Relaxed structures from a DFT study of the reaction O-H* + O-Mg(C5H5)* → (O)2Mg* + CpH (later ligand exchange; following O-H* + MgCp2 → O-Mg(C5H5)* + CpH; the grafted Mg is bonded to one O and two OH of the surface) on hydroxylated α-Al2O3(0001), with 15.3 bridging OH per nm²

They can include metastable forms and reference structures, such as a clean host or a free molecule. Learned potentials proposed many of the starting structures, and made any amorphous part.

A slab (Al49H19MgO84), relaxed in r2SCAN+rVV10 with the first 35 atoms held:
153
Lattice="12.5758 0 0 -6.2879 10.891 0 0 0 22.5" pbc="T T F"
Al 0.001 0 6
Al 8.085 1.556 6
Al 3.594 3.112 6
Al -0.897 4.668 6
Al 7.187 6.224 6
Al 2.696 7.78 6
Al -1.796 9.335 6
O 11.002 0.59 6.137
O 1.299 1.069 6.137
O 3.871 1.453 6.137
O 6.511 2.146 6.137
O 9.383 2.625 6.137
O -0.621 3.009 6.137
O 2.019 3.702 6.137
O 4.892 4.181 6.137
O 7.464 4.565 6.137
O -2.472 5.258 6.137
O 0.401 5.737 6.137
O 2.972 6.121 6.137
O 5.612 6.814 6.137
O -4.091 7.293 6.137
O -1.519 7.677 6.137
O 1.121 8.369 6.137
O 3.994 8.848 6.137
O 6.565 9.233 6.137
O -3.37 9.925 6.137
O -0.498 10.404 6.137
O 2.074 10.788 6.137
Al 5.39 1.038 7.002
Al 0.899 2.594 7.002
Al 8.984 4.149 7.002
Al 4.492 5.705 7.002
Al 0.001 7.261 7.002
Al -4.49 8.817 7.002
Al 3.594 10.373 7.002
Al 2.693 0.52 7.281
Al 10.783 2.074 7.279
Al 6.286 3.632 7.279
Al 1.799 5.188 7.284
Al -2.692 6.743 7.279
Al 5.388 8.301 7.285
Al 0.9 9.852 7.279
O 4.274 0.067 8.28
O 6.785 0.563 8.276
O 9.596 0.935 8.276
O -0.214 1.618 8.279
O 2.301 2.11 8.276
O 5.103 2.496 8.289
O 7.866 3.18 8.281
O 10.383 3.672 8.275
O 0.618 4.042 8.274
O 3.382 4.733 8.284
O 5.891 5.23 8.285
O 8.7 5.6 8.277
O -1.111 6.287 8.279
O 1.403 6.784 8.28
O 4.211 7.157 8.289
O 6.964 7.842 8.289
O -3.094 8.337 8.273
O -0.283 8.713 8.274
O 2.475 9.405 8.278
O 4.991 9.896 8.273
O -4.778 10.265 8.281
Al 8.087 1.555 9.137
Al -0.885 4.663 9.149
Al 7.188 6.221 9.148
Al -1.796 9.329 9.139
Al 3.584 3.113 9.168
Al 2.697 7.786 9.175
Al 6.284 10.885 9.16
Al 5.379 1.039 9.601
Al 0.899 2.586 9.611
Al 8.994 4.152 9.6
Al 4.48 5.724 9.611
Al 0.014 7.249 9.611
Al -4.509 8.827 9.615
Al 3.591 10.375 9.611
O 8.347 0.135 10.462
O 11.186 0.484 10.459
O 1.119 0.959 10.47
O 3.883 1.675 10.48
O 6.692 2.038 10.462
O 9.198 2.52 10.454
O -0.626 3.226 10.452
O 2.211 3.57 10.455
O 4.715 4.111 10.499
O 7.476 4.801 10.464
O -2.281 5.144 10.457
O 0.219 5.618 10.466
O 2.967 6.339 10.477
O 5.792 6.685 10.53
O 8.32 7.192 10.452
O -1.512 7.897 10.451
O 1.303 8.261 10.462
O 3.791 8.762 10.456
O 6.552 9.454 10.475
O -3.185 9.807 10.463
O -0.691 10.304 10.461
Al 6.307 3.633 11.326
Al 2.705 0.508 11.388
Al 10.788 2.066 11.376
Al 1.81 5.157 11.422
Al -2.658 6.737 11.372
Al 0.888 9.852 11.356
Al 5.339 8.316 11.474
Al -0.007 0.021 11.734
Al 8.077 1.581 11.702
Al -0.922 4.679 11.717
Al 7.244 6.304 11.709
Al -1.828 9.327 11.707
Al 3.558 3.127 11.77
Al 2.687 7.83 11.768
O -0.277 8.903 12.548
H 4.914 0.417 12.637
O 6.866 0.529 12.617
O 9.593 1.102 12.563
O -0.42 1.553 12.62
O 2.47 1.944 12.625
H 0.314 2.19 12.63
O 5.157 2.835 12.626
O 7.702 3.126 12.594
O 10.51 3.551 12.593
H 8.499 3.688 12.584
O 0.584 4.173 12.558
O 8.759 5.77 12.551
O -1.298 6.21 12.617
O 1.505 6.686 12.59
H -0.515 6.788 12.619
O 6.791 7.786 12.632
O -2.932 8.201 12.604
O 2.212 9.386 12.614
O 5.125 9.841 12.599
O -4.752 10.416 12.566
O -2.214 10.832 12.642
O 3.073 4.585 12.652
O 6.219 5.146 12.731
O 4.179 7.497 12.652
H 7.503 8.447 12.669
H 2.992 9.965 12.651
H 5.566 2.02 12.932
Mg 4.447 5.732 13.024
H 6.735 4.588 13.33
H 7.26 0.201 13.431
H -1.674 3.274 13.424
H -2.519 7.918 13.423
H 9.775 1.343 13.47
H 2.857 1.679 13.461
H 0.873 4.32 13.456
H 8.93 6.042 13.452
H 1.754 6.46 13.487
H -0.079 9.085 13.464
H 5.302 9.486 13.471
H -4.6 10.671 13.475
